Relaxed structures from a DFT study of an O vacancy holding one H in amorphous InGaZnO4

They can include metastable forms and reference structures, such as a clean host or a free molecule. Learned potentials proposed many of the starting structures, and made any amorphous part.

A periodic cell (Ga24HIn24O95Zn24, charge -1), relaxed in HSE06:
168
Lattice="12.9342 0 0 0 12.9342 0 0 0 12.9342" pbc="T T T"
O 1.105 1.395 0.04
O 12.043 3.215 0.197
O 11.539 8.657 0.204
O 0.55 11.296 0.17
In 10.104 11.829 0.21
O 1.967 4.394 0.283
In 7.756 8.647 0.343
O 5.302 11.306 0.491
In 10.203 4.057 0.61
O 8.255 5.209 0.85
O 8.823 2.503 0.917
Zn 3.816 3.768 0.887
O 10.927 6.025 0.926
O 0.983 6.949 0.94
Zn 7.106 3.599 1.108
O 2.718 9.551 1.139
Zn 7.08 11.431 1.237
O 10.95 0.316 1.414
Zn 2.167 1.315 1.639
Zn 12.125 1.891 1.604
O 4.614 7.489 1.616
Ga 1.63 10.975 1.616
In 4.668 9.809 1.785
O 9.091 8.058 1.899
Ga 10.769 8.884 1.855
O 2.767 12.413 1.857
In 2.525 7.622 2.022
O 6.696 9.501 2.017
Zn 12.477 6.303 2.056
Ga 8.805 6.265 2.235
O 7.897 12.799 2.167
O 10.418 10.638 2.257
O 5.655 3.959 2.375
O 3.062 2.822 2.562
In 9.378 1.314 2.663
O 10.731 2.991 2.693
O 0.44 0.981 2.797
Zn 11.941 12.21 2.836
In 5.241 5.917 2.999
O 0.434 10.861 3.003
O 5.228 0.55 3.123
O 11.806 7.959 3.098
O 3.082 5.907 3.243
O 0.024 4.929 3.305
O 7.214 6.553 3.284
Zn 4.911 2.463 3.359
Ga 3.745 12.446 3.391
In 1.903 4.181 3.633
Zn 7.375 8.604 3.591
O 9.708 5.746 3.75
O 4.17 10.673 3.68
O 2.3 8.665 3.768
Ga 6.909 12.932 3.781
O 10.425 12.901 4.085
O 7.829 1.536 4.203
In 11.267 4.203 4.294
In 0.342 9.204 4.301
In 9.638 10.908 4.347
O 7.469 11.26 4.438
Ga 0.975 1.072 4.526
O 2.771 0.414 4.71
O 9.003 8.833 4.728
In 10.638 7.483 4.845
O 1.039 2.831 4.997
Zn 7.846 5.561 4.959
Zn 2.382 6.747 5.08
Ga 3.316 9.63 5.093
O 5.414 5.967 5.197
O 6.196 8.845 5.188
O 11.495 9.793 5.155
O 5.09 2.788 5.338
O 0.544 7.31 5.322
O 12.831 0.133 5.66
O 2.793 4.782 5.714
O 10.98 2.798 5.845
Ga 6.229 10.833 5.806
O 5.944 12.881 5.766
O 8.043 3.913 5.93
O 11.076 5.637 5.914
Ga 4.614 4.5 5.982
O 3.524 7.989 5.996
O 1.651 10.093 6.005
In 10.784 0.648 6.109
In 7.116 2.001 6.095
Ga 5.271 7.617 6.22
In 4.151 0.91 6.27
O 4.426 10.584 6.303
Zn 7.936 8.55 6.418
O 10.035 11.539 6.411
O 7.947 6.625 6.586
Zn 1.009 11.902 6.602
In 1.514 3.443 6.908
Ga 9.587 3.487 6.852
In 12.644 6.513 6.998
O 10.88 7.999 7.009
Ga 11.16 9.946 6.985
O 8.972 1.677 7.129
O 7.307 10.191 7.226
O 2.744 12.543 7.429
O 3.313 2.437 7.557
O 5.355 4.64 7.681
Zn 9.672 6.52 7.684
Ga 1.263 9.377 7.736
O 12.778 10.684 7.843
Zn 8.737 11.331 7.817
O 5.887 1.649 7.935
O 0.599 4.922 7.941
O 0.681 1.874 8
O 5.677 7.779 8.032
Ga 3.717 11.041 7.952
O 9.743 4.624 8.32
O 0.647 7.806 8.301
O 11.009 0.482 8.501
Ga 4.841 3.068 8.471
In 6.881 6.124 8.484
Zn 2.182 0.963 8.732
O 10.294 10.229 8.664
O 2.656 9.826 8.818
O 8.477 7.506 8.945
O 5.176 11.371 8.906
Zn 9.152 1.152 9.037
Zn 6.1 0.097 9.095
O 8.009 12.542 9.088
Ga 12.321 1.608 9.243
In 6.275 9.508 9.305
In 11.648 11.616 9.534
Zn 0.407 4.458 9.786
O 11.78 3.219 9.896
Ga 10.067 3.956 10.053
Zn 0.158 7.551 10.134
In 9.635 8.671 10.108
O 0.127 0.112 10.151
O 4.496 3.273 10.213
O 9.003 2.515 10.321
O 7.018 5.194 10.284
O 2.954 0.74 10.415
O 11.236 7.431 10.503
O 1.498 3.147 10.779
H 9.391 10.191 10.905
In 7.843 11.383 10.919
O 0.599 5.907 11.037
O 0.761 9.161 11.044
In 2.802 9.239 11.012
O 4.845 9.505 11.013
Ga 3.149 2.408 11.104
O 5.898 12.697 11.154
Zn 5.838 4.133 11.337
O 9.969 5.027 11.546
O 11.352 11.077 11.536
O 2.934 11.257 11.626
Ga 4.762 11.282 11.641
Zn 7.978 6.013 11.74
In 1.484 12.714 11.712
O 8.979 12.912 11.786
Zn 8.434 1.793 12.036
O 3.14 7.247 11.992
O 9.076 7.633 11.987
Ga 10.762 6.845 12.195
Zn 5.446 1.194 12.325
O 6.481 7.373 12.325
Ga 12.576 9.905 12.277
O 6.653 2.654 12.361
Ga 1.729 6.058 12.429
Ga 0.772 3.16 12.475
Ga 4.816 6.854 12.719
O 3.823 2.067 12.794
O 4.868 5.038 12.797
O 8.336 10.597 12.932

A periodic cell (Ga24HIn24O95Zn24, charge +1), relaxed in r2SCAN:
168
Lattice="12.9342 0 0 0 12.9342 0 0 0 12.9342" pbc="T T T"
O 1.157 1.374 0.032
O 0.577 11.249 0.109
O 12.12 3.279 0.235
O 2.065 4.391 0.219
O 11.539 8.605 0.184
In 10.142 11.886 0.206
O 5.366 11.15 0.265
In 7.827 8.721 0.404
In 10.209 4.073 0.568
O 8.884 2.446 0.856
Zn 3.909 3.764 0.89
O 1.006 6.949 0.913
O 8.311 5.137 0.988
O 10.848 6.09 0.979
O 2.75 9.541 1.036
Zn 7.167 3.58 1.1
Zn 7.069 11.501 1.073
O 11.004 0.346 1.416
Zn 2.218 1.279 1.621
Zn 12.168 1.938 1.619
O 4.67 7.509 1.628
Ga 1.615 10.916 1.613
Ga 10.822 8.918 1.839
In 4.692 9.845 1.767
O 2.789 12.345 1.832
O 9.139 8.084 1.946
Zn 12.478 6.32 2
In 2.545 7.636 2.021
O 6.743 9.572 2.016
O 7.962 12.738 2.113
O 5.656 3.923 2.326
Ga 8.942 6.249 2.25
O 10.464 10.664 2.288
O 3.079 2.787 2.538
In 9.396 1.34 2.633
O 10.753 2.999 2.691
O 0.471 0.953 2.767
Zn 11.977 12.248 2.829
O 5.237 0.533 3.016
In 5.34 5.9 2.95
O 0.41 10.854 3.008
O 11.907 8.02 3.056
O 3.146 5.881 3.164
Zn 4.928 2.435 3.326
O 0.025 4.959 3.272
O 7.308 6.575 3.305
Ga 3.758 12.441 3.383
In 1.903 4.163 3.565
Zn 7.449 8.622 3.562
O 2.362 8.862 3.66
O 4.312 10.71 3.727
Ga 6.902 12.926 3.688
O 9.808 5.772 3.835
O 10.441 0.022 4.101
O 7.801 1.546 4.12
In 11.302 4.212 4.28
In 0.418 9.192 4.337
In 9.561 11.005 4.258
O 7.472 11.289 4.408
Ga 0.996 1.052 4.497
O 2.78 0.384 4.718
In 10.697 7.546 4.745
O 9.091 8.922 4.681
O 0.982 2.826 4.946
Zn 7.804 5.594 4.99
Zn 2.584 6.641 4.975
O 0.768 7.181 5.138
Ga 3.341 9.668 5.093
O 5.5 5.93 5.161
O 6.306 8.882 5.152
O 5.111 2.729 5.297
O 12.845 0.101 5.629
O 2.849 4.704 5.629
O 11.697 9.268 5.573
Ga 6.224 10.805 5.741
O 5.941 12.84 5.722
O 3.597 7.977 5.837
O 11.015 2.931 5.903
O 8 3.934 5.947
Ga 4.664 4.446 5.912
In 7.107 1.964 6.038
In 10.846 0.687 6.127
O 11.16 5.951 6.07
Ga 5.345 7.643 6.099
O 1.664 10.112 6.05
In 4.167 0.852 6.296
O 4.463 10.532 6.385
O 10.101 11.448 6.356
Zn 8.223 8.626 6.467
O 8.006 6.664 6.652
Zn 1.022 11.944 6.658
In 1.574 3.356 6.856
Ga 9.532 3.472 6.87
In 0.083 6.419 6.862
O 8.99 1.649 7.062
Ga 11.066 9.96 7.169
O 7.326 10.225 7.224
Zn 9.834 6.404 7.493
O 2.772 12.483 7.5
O 3.328 2.382 7.576
O 5.338 4.595 7.628
O 10.032 8.357 7.585
Zn 8.712 11.505 7.7
Ga 1.171 9.449 7.78
O 5.87 1.62 7.89
O 0.719 1.79 7.949
O 5.573 7.744 7.915
O 12.716 10.765 7.94
O 0.844 4.902 7.953
Ga 3.725 10.965 8.027
O 0.31 7.934 8.208
O 9.693 4.657 8.316
In 6.798 6.067 8.321
O 11.037 0.57 8.463
Ga 4.848 3.046 8.475
Zn 2.221 0.956 8.774
O 2.646 9.707 8.836
O 10.137 10.545 8.895
Zn 9.18 1.218 9.029
In 6.399 9.408 9.049
O 7.972 12.667 8.974
Zn 6.074 0.114 9.079
O 5.153 11.305 9.096
Ga 12.367 1.672 9.226
O 7.792 7.795 9.406
In 11.648 11.757 9.645
O 11.831 3.303 9.811
Zn 0.486 4.472 9.786
In 9.632 8.696 9.803
Ga 10.118 4.027 10.054
Zn 0.056 7.544 10.083
O 0.131 0.21 10.239
O 4.562 3.269 10.228
O 6.979 5.213 10.171
O 9.032 2.595 10.287
O 3.044 0.718 10.437
O 11.134 7.46 10.449
O 1.531 3.107 10.749
O 4.967 9.395 10.845
In 7.978 11.443 10.808
O 0.648 5.958 10.972
O 0.719 9.141 10.978
In 2.768 9.161 11.034
Ga 3.203 2.414 11.116
Zn 7.662 6.657 11.14
O 6.018 12.745 11.114
Zn 5.965 4.117 11.33
Ga 4.835 11.322 11.398
O 10.122 5.07 11.547
H 5.512 8.786 11.454
O 11.213 10.922 11.522
O 3.018 11.178 11.454
O 9.169 0.026 11.617
In 1.57 12.683 11.72
O 9.022 7.772 11.913
Zn 8.495 1.793 11.979
O 3.178 7.248 11.974
Ga 10.649 6.855 12.169
O 6.297 7.741 12.221
Ga 12.546 9.859 12.24
Zn 5.496 1.205 12.3
O 6.72 2.643 12.342
Ga 1.739 6.056 12.403
Ga 0.827 3.141 12.467
O 3.88 2.057 12.807
O 5.007 5.046 12.803
Ga 4.818 6.828 12.78
O 8.433 10.648 12.845

A periodic cell (Ga24HIn24O95Zn24, charge +1), relaxed in HSE06:
168
Lattice="12.9342 0 0 0 12.9342 0 0 0 12.9342" pbc="T T T"
O 1.172 1.381 0.022
O 0.602 11.252 0.115
O 12.113 3.253 0.229
O 2.051 4.41 0.202
O 11.533 8.655 0.204
In 10.15 11.904 0.15
O 5.375 11.167 0.328
In 7.854 8.719 0.407
In 10.219 4.072 0.561
O 8.896 2.447 0.85
Zn 3.889 3.776 0.871
O 10.88 6.081 0.944
O 1.031 6.949 0.915
O 8.342 5.126 1.008
Zn 7.175 3.587 1.091
O 2.772 9.547 1.083
Zn 7.111 11.468 1.115
O 10.98 0.309 1.416
Zn 2.188 1.281 1.638
Zn 12.14 1.908 1.609
O 4.667 7.498 1.638
Ga 1.625 10.919 1.623
In 4.711 9.831 1.786
O 2.777 12.359 1.846
O 9.148 8.063 1.944
Ga 10.823 8.923 1.861
Zn 12.49 6.319 1.992
In 2.552 7.637 2.026
O 6.754 9.542 2.017
O 7.926 12.77 2.136
O 5.65 3.935 2.316
Ga 8.934 6.24 2.276
O 10.46 10.646 2.367
O 3.06 2.804 2.533
In 9.381 1.327 2.633
O 10.741 2.972 2.687
O 0.45 0.945 2.774
Zn 11.953 12.211 2.835
In 5.331 5.894 2.954
O 0.416 10.831 3.01
O 5.224 0.541 3.051
O 11.906 8.007 3.064
O 3.146 5.879 3.167
Zn 4.91 2.449 3.319
O 0.023 4.939 3.267
O 7.303 6.553 3.317
Ga 3.755 12.438 3.383
In 1.902 4.17 3.577
Zn 7.459 8.603 3.573
Ga 6.89 0.008 3.717
O 2.348 8.821 3.679
O 4.283 10.699 3.708
O 9.831 5.767 3.833
O 10.423 0.017 4.114
O 7.806 1.548 4.143
In 11.293 4.197 4.247
In 0.412 9.171 4.336
In 9.543 11.002 4.284
O 7.465 11.294 4.415
Ga 0.99 1.053 4.495
O 2.775 0.383 4.714
In 10.704 7.539 4.746
O 9.099 8.906 4.694
O 1.012 2.821 4.95
Zn 7.763 5.587 5.02
Zn 2.582 6.646 4.978
Ga 3.333 9.657 5.082
O 5.492 5.934 5.163
O 0.763 7.165 5.151
O 6.312 8.876 5.156
O 5.116 2.74 5.294
O 12.843 0.118 5.639
O 2.85 4.702 5.626
O 11.716 9.232 5.593
Ga 6.23 10.798 5.749
O 5.938 12.844 5.73
O 3.6 7.977 5.839
O 11.011 2.936 5.87
Ga 4.658 4.448 5.912
In 7.113 1.972 6.047
O 8.006 3.925 5.955
O 1.663 10.102 6.046
In 10.843 0.689 6.113
O 11.153 5.974 6.083
Ga 5.342 7.654 6.104
In 4.17 0.86 6.268
O 4.46 10.527 6.349
O 10.108 11.431 6.36
Zn 8.226 8.615 6.476
Zn 1.021 11.932 6.638
O 7.977 6.653 6.681
In 1.586 3.351 6.853
Ga 9.546 3.468 6.859
In 0.072 6.419 6.867
O 9.011 1.647 7.046
Ga 11.066 9.944 7.169
O 7.333 10.221 7.22
Zn 9.815 6.39 7.487
O 2.781 12.479 7.474
O 3.344 2.374 7.55
O 5.326 4.602 7.627
O 10.023 8.351 7.597
Zn 8.726 11.482 7.723
Ga 1.172 9.439 7.769
O 5.891 1.628 7.885
O 0.844 4.896 7.925
O 5.564 7.774 7.92
O 12.72 10.751 7.933
O 0.74 1.804 7.96
Ga 3.729 10.96 7.99
O 0.329 7.923 8.209
O 9.721 4.637 8.308
In 6.75 6.096 8.334
O 11.056 0.566 8.455
Ga 4.856 3.04 8.458
Zn 2.24 0.94 8.754
O 2.646 9.718 8.82
O 10.162 10.526 8.903
Zn 9.191 1.21 9.013
O 5.175 11.287 9.016
O 7.981 12.666 8.975
Zn 6.08 0.089 9.053
In 6.403 9.446 9.053
Ga 12.382 1.667 9.222
O 7.778 7.827 9.406
In 11.667 11.752 9.619
O 11.85 3.296 9.804
Zn 0.51 4.474 9.769
In 9.627 8.687 9.791
Ga 10.141 4.012 10.044
Zn 0.05 7.563 10.092
O 0.133 0.2 10.232
O 4.554 3.25 10.206
O 6.936 5.252 10.168
O 9.058 2.585 10.274
O 3.018 0.718 10.438
O 11.128 7.484 10.468
O 1.53 3.115 10.756
In 7.947 11.438 10.811
O 0.677 5.971 10.945
O 4.969 9.437 10.864
O 0.729 9.149 10.992
In 2.771 9.181 10.995
Ga 3.192 2.412 11.104
Zn 7.614 6.704 11.129
O 5.978 12.728 11.11
Zn 5.929 4.132 11.318
O 10.131 5.051 11.536
H 5.507 8.825 11.466
O 11.257 10.967 11.515
O 3.015 11.181 11.473
Ga 4.825 11.324 11.492
O 9.116 0.019 11.622
In 1.561 12.688 11.718
O 9.013 7.76 11.912
Zn 8.502 1.815 11.968
O 3.18 7.282 11.962
Ga 10.627 6.832 12.157
O 6.287 7.78 12.241
Ga 12.557 9.875 12.25
Zn 5.508 1.235 12.27
O 6.726 2.67 12.325
Ga 1.745 6.077 12.387
Ga 0.825 3.147 12.469
O 3.891 2.082 12.781
O 4.99 5.074 12.791
Ga 4.81 6.852 12.778
O 8.465 10.642 12.871

A periodic cell (Ga24HIn24O95Zn24, charge +1), relaxed in r2SCAN:
168
Lattice="12.9342 0 0 0 12.9342 0 0 0 12.9342" pbc="T T T"
O 1.13 1.401 0.012
O 0.46 11.303 0.083
O 12.08 3.245 0.186
O 2.019 4.414 0.224
O 11.568 8.597 0.196
In 10.108 11.813 0.312
In 7.718 8.647 0.398
O 5.345 11.282 0.419
In 10.245 4.07 0.667
O 8.838 2.524 0.942
Zn 3.863 3.785 0.864
O 8.251 5.24 0.875
O 0.985 6.968 0.893
O 10.904 6.063 0.959
Zn 7.125 3.594 1.121
O 2.697 9.566 1.059
Zn 7.096 11.447 1.205
O 10.988 0.35 1.431
O 4.649 7.511 1.547
Ga 1.591 10.987 1.536
Zn 2.22 1.327 1.593
Zn 12.182 1.909 1.576
Ga 10.78 8.88 1.836
In 4.644 9.843 1.76
O 2.78 12.397 1.78
O 9.087 8.085 1.943
Zn 12.5 6.327 2.035
In 2.54 7.634 1.976
O 6.685 9.542 2.035
O 10.449 10.642 2.246
O 7.967 12.753 2.174
Ga 8.865 6.275 2.274
O 5.666 3.966 2.351
O 3.094 2.826 2.526
In 9.406 1.34 2.682
O 10.78 3.017 2.69
O 0.481 0.987 2.763
Zn 11.98 12.277 2.865
In 5.279 5.937 2.963
O 0.44 10.912 2.962
O 5.25 0.541 3.067
O 11.856 7.994 3.063
O 3.117 5.933 3.215
Zn 4.942 2.453 3.321
O 0.056 4.991 3.313
O 7.257 6.572 3.326
Ga 3.741 12.46 3.341
In 1.927 4.182 3.599
Zn 7.416 8.636 3.573
O 2.302 8.71 3.715
O 4.197 10.697 3.683
O 9.763 5.78 3.804
Ga 6.923 12.917 3.77
O 10.443 12.918 4.105
O 7.815 1.556 4.174
In 11.317 4.217 4.31
In 0.356 9.266 4.267
In 9.666 10.917 4.341
Ga 0.989 1.079 4.5
O 7.5 11.245 4.459
O 2.78 0.424 4.674
O 9.029 8.828 4.732
In 10.734 7.531 4.838
O 0.997 2.846 4.963
Zn 7.802 5.637 5.039
Zn 2.346 6.757 4.997
Ga 3.305 9.656 5.07
O 5.487 5.95 5.2
O 6.24 8.837 5.193
O 11.499 9.771 5.177
O 5.093 2.793 5.306
O 0.518 7.348 5.283
O 12.839 0.125 5.626
O 2.784 4.795 5.679
O 5.948 12.855 5.729
Ga 6.222 10.841 5.795
O 10.999 2.826 5.873
O 3.491 7.986 5.921
O 8.036 3.988 5.975
Ga 4.599 4.501 5.954
O 11.12 5.665 5.974
O 1.65 10.126 6.003
In 10.807 0.658 6.136
In 7.109 2.038 6.067
Ga 5.229 7.612 6.148
In 4.16 0.922 6.24
O 4.441 10.539 6.328
Zn 7.965 8.584 6.362
O 10.03 11.513 6.44
Zn 1.012 11.932 6.605
O 8.054 6.7 6.818
In 1.483 3.434 6.884
Ga 9.583 3.483 6.864
In 12.747 6.533 7.007
Ga 11.122 9.942 7.021
O 8.956 1.694 7.116
O 10.847 8.02 7.076
O 7.278 10.157 7.292
O 2.755 12.565 7.422
O 3.288 2.452 7.542
Zn 9.879 6.364 7.501
O 5.342 4.63 7.666
Ga 1.263 9.416 7.742
Zn 8.699 11.384 7.815
O 5.846 1.647 7.881
O 12.742 10.691 7.859
O 0.664 1.838 7.989
O 0.632 4.922 7.964
O 5.576 7.694 7.957
Ga 3.726 11.08 7.951
O 0.702 7.826 8.321
O 9.723 4.635 8.351
O 11.003 0.512 8.48
Ga 4.814 3.065 8.462
In 6.813 6.063 8.473
Zn 2.21 1.017 8.716
O 10.191 10.261 8.736
O 2.682 9.847 8.812
O 5.226 11.379 8.896
Zn 9.16 1.216 9.032
O 7.993 12.632 9.045
Zn 6.098 0.151 9.073
In 6.156 9.439 9.09
Ga 12.321 1.621 9.264
In 11.623 11.641 9.533
O 7.737 8.001 9.598
Zn 0.408 4.484 9.803
O 11.791 3.242 9.908
Ga 10.084 3.979 10.087
Zn 0.059 7.585 10.107
O 0.043 0.118 10.242
O 4.552 3.259 10.22
O 8.998 2.552 10.338
O 7.109 5.218 10.298
O 2.988 0.736 10.389
In 9.635 9.036 10.405
O 11.119 7.555 10.456
H 7.39 7.751 10.484
O 1.529 3.153 10.737
O 4.963 9.515 10.887
In 7.916 11.514 10.926
O 0.771 9.167 10.994
In 2.84 9.213 10.966
Ga 3.181 2.413 11.104
O 0.478 5.946 11.06
O 5.974 12.704 11.128
Zn 5.918 4.12 11.319
O 11.071 10.728 11.408
O 9.989 5.076 11.569
O 2.983 11.223 11.586
Ga 4.813 11.284 11.57
In 1.531 12.709 11.689
O 9.128 0.024 11.799
Zn 8.048 5.947 11.857
O 3.163 7.248 11.913
O 9.091 7.704 12.034
Zn 8.491 1.808 12.063
Ga 10.789 6.872 12.184
O 6.511 7.395 12.215
Ga 12.549 9.853 12.217
Zn 5.483 1.191 12.32
O 6.697 2.647 12.36
Ga 0.804 3.171 12.444
Ga 1.717 6.079 12.38
Ga 4.843 6.848 12.66
O 3.855 2.053 12.794
O 4.932 5.037 12.764
O 8.392 10.574 12.913

A periodic cell (Ga24HIn24O95Zn24, charge +1), relaxed in HSE06:
168
Lattice="12.9342 0 0 0 12.9342 0 0 0 12.9342" pbc="T T T"
O 8.404 10.571 0.006
O 0.484 11.295 0.081
O 12.074 3.225 0.187
O 2.003 4.422 0.206
O 11.566 8.619 0.208
In 10.112 11.806 0.299
In 7.728 8.651 0.403
O 5.353 11.262 0.43
In 10.252 4.079 0.653
Zn 3.836 3.784 0.844
O 8.852 2.537 0.937
O 8.269 5.244 0.882
O 10.942 6.05 0.923
O 1.013 6.959 0.906
Zn 7.13 3.602 1.111
O 2.713 9.567 1.089
Zn 7.11 11.435 1.221
O 10.968 0.331 1.436
Ga 1.598 10.983 1.542
Zn 2.192 1.323 1.609
Zn 12.147 1.905 1.591
O 4.643 7.498 1.563
Ga 10.773 8.88 1.847
In 4.653 9.838 1.767
O 2.769 12.401 1.8
O 9.089 8.066 1.935
Zn 12.509 6.324 2.034
In 2.549 7.637 1.986
O 6.682 9.523 2.037
O 7.929 12.78 2.186
Ga 8.837 6.27 2.296
O 10.435 10.635 2.263
O 5.674 3.971 2.358
O 3.078 2.839 2.523
In 9.39 1.335 2.678
O 10.758 3.011 2.695
O 0.465 0.994 2.773
Zn 11.968 12.263 2.864
In 5.269 5.925 2.965
O 0.433 10.895 2.954
O 5.239 0.544 3.105
O 11.845 7.987 3.071
O 3.115 5.927 3.219
Zn 4.928 2.463 3.32
O 0.05 4.97 3.315
O 7.24 6.561 3.34
Ga 3.738 12.454 3.348
In 1.923 4.185 3.608
Zn 7.409 8.629 3.581
O 2.287 8.704 3.717
O 4.18 10.688 3.672
O 9.766 5.785 3.802
Ga 6.916 12.925 3.79
O 10.431 12.912 4.109
O 7.821 1.55 4.196
In 11.295 4.225 4.295
In 0.349 9.257 4.263
In 9.663 10.917 4.353
Ga 0.988 1.084 4.503
O 7.498 11.256 4.475
O 2.776 0.42 4.676
O 9.032 8.832 4.726
In 10.726 7.537 4.837
O 1.037 2.842 4.974
Zn 2.354 6.758 4.998
Zn 7.754 5.63 5.07
Ga 3.298 9.652 5.061
O 5.484 5.948 5.206
O 6.254 8.832 5.209
O 11.505 9.77 5.176
O 5.098 2.797 5.311
O 0.526 7.347 5.283
O 12.838 0.143 5.635
O 2.791 4.793 5.68
O 5.94 12.855 5.75
O 10.991 2.829 5.845
Ga 6.23 10.841 5.811
O 3.504 7.987 5.904
O 8.039 3.976 5.983
Ga 4.598 4.499 5.96
O 11.127 5.678 5.962
O 1.649 10.12 6.001
In 10.805 0.658 6.123
In 7.115 2.039 6.075
In 4.162 0.925 6.222
Ga 5.233 7.617 6.152
O 4.443 10.531 6.31
Zn 7.978 8.579 6.364
O 10.036 11.508 6.442
Zn 1.009 11.925 6.592
O 8.028 6.693 6.846
In 1.503 3.43 6.887
Ga 9.59 3.472 6.858
In 12.755 6.521 6.986
O 10.81 8.026 7.05
Ga 11.125 9.938 7.018
O 8.973 1.686 7.102
O 7.287 10.152 7.297
O 2.765 12.556 7.405
O 3.308 2.441 7.526
Zn 9.867 6.348 7.478
O 5.334 4.635 7.67
Ga 1.254 9.415 7.735
Zn 8.713 11.37 7.831
O 5.873 1.657 7.884
O 0.652 4.925 7.94
O 12.744 10.693 7.853
Ga 3.726 11.067 7.929
O 0.684 1.854 8.003
O 5.562 7.707 7.962
O 9.758 4.618 8.339
O 0.647 7.84 8.299
O 11.021 0.512 8.48
Ga 4.827 3.058 8.453
In 6.776 6.085 8.495
Zn 2.226 1 8.699
O 10.216 10.259 8.742
O 2.679 9.84 8.796
O 5.233 11.367 8.855
Zn 9.173 1.212 9.02
Zn 6.114 0.13 9.056
In 6.155 9.448 9.089
O 8.008 12.63 9.052
Ga 12.336 1.619 9.265
In 11.63 11.643 9.526
O 7.708 8.013 9.616
Zn 0.435 4.486 9.787
O 11.81 3.242 9.904
Ga 10.106 3.975 10.081
Zn 0.053 7.6 10.105
O 0.047 0.109 10.238
O 4.542 3.245 10.204
O 9.033 2.545 10.332
O 7.08 5.237 10.3
O 2.97 0.734 10.389
In 9.617 9.054 10.409
O 11.115 7.595 10.477
H 7.369 7.78 10.505
O 1.528 3.156 10.745
O 4.955 9.531 10.865
In 7.923 11.51 10.93
O 0.517 5.962 11.028
O 0.784 9.165 11.005
In 2.844 9.223 10.951
Ga 3.171 2.407 11.095
O 5.968 12.686 11.125
Zn 5.889 4.123 11.314
O 11.092 10.754 11.412
O 9.984 5.08 11.554
O 2.985 11.223 11.585
Ga 4.812 11.277 11.591
In 1.53 12.705 11.685
O 9.101 0.014 11.826
Zn 8.051 5.957 11.848
O 3.172 7.264 11.914
O 9.084 7.713 12.03
Zn 8.507 1.82 12.058
Ga 10.778 6.891 12.185
O 6.506 7.413 12.241
Ga 12.554 9.857 12.217
Zn 5.498 1.207 12.291
O 6.708 2.66 12.348
Ga 0.798 3.166 12.446
Ga 1.724 6.091 12.371
Ga 4.843 6.855 12.671
O 3.87 2.065 12.77
O 4.923 5.046 12.767
O 1.153 1.4 12.933
